Relaxed structures: Cu5Sn4 with Pd on 7 of 15 Cu sites

The cell and atoms relaxed within their starting symmetry. The learned potential PET-MAD chose the sites of any additives.

The crystal (Cu8Pd7Sn12), relaxed in r2SCAN:
27
Lattice="7.2643 -0.0035 -0.006 -3.6352 6.294 0.0375 -0.0082 -0.0407 10.7192" pbc="T T T"
Sn 0.974 2.275 0.201
Pd 3.566 6.239 1.294
Pd 3.496 2.07 1.357
Cu -0.336 4.299 1.381
Sn 2.086 4.222 2.598
Sn 5.98 1.904 2.696
Cu 4.687 4.122 2.696
Sn 2.35 0.126 2.834
Cu 3.525 2.179 4.039
Pd -0.174 4.178 4.065
Pd 3.494 6.173 4.066
Sn 1.071 2.054 5.256
Sn 1.079 6.268 5.405
Sn 4.71 4.172 5.513
Pd 3.452 2.067 6.679
Cu -0.081 4.037 6.709
Pd 7.125 0.042 6.769
Sn -1.245 6.118 7.883
Sn 5.716 2.033 8.136
Cu 1.058 2.095 8.098
Sn 2.364 4.315 8.123
Cu 0.002 0.055 9.374
Cu 3.319 1.989 9.373
Pd -0.15 4.169 9.402
Sn 4.872 -0.011 10.641
Sn 4.577 4.009 10.571
Cu 2.296 -0.026 10.661
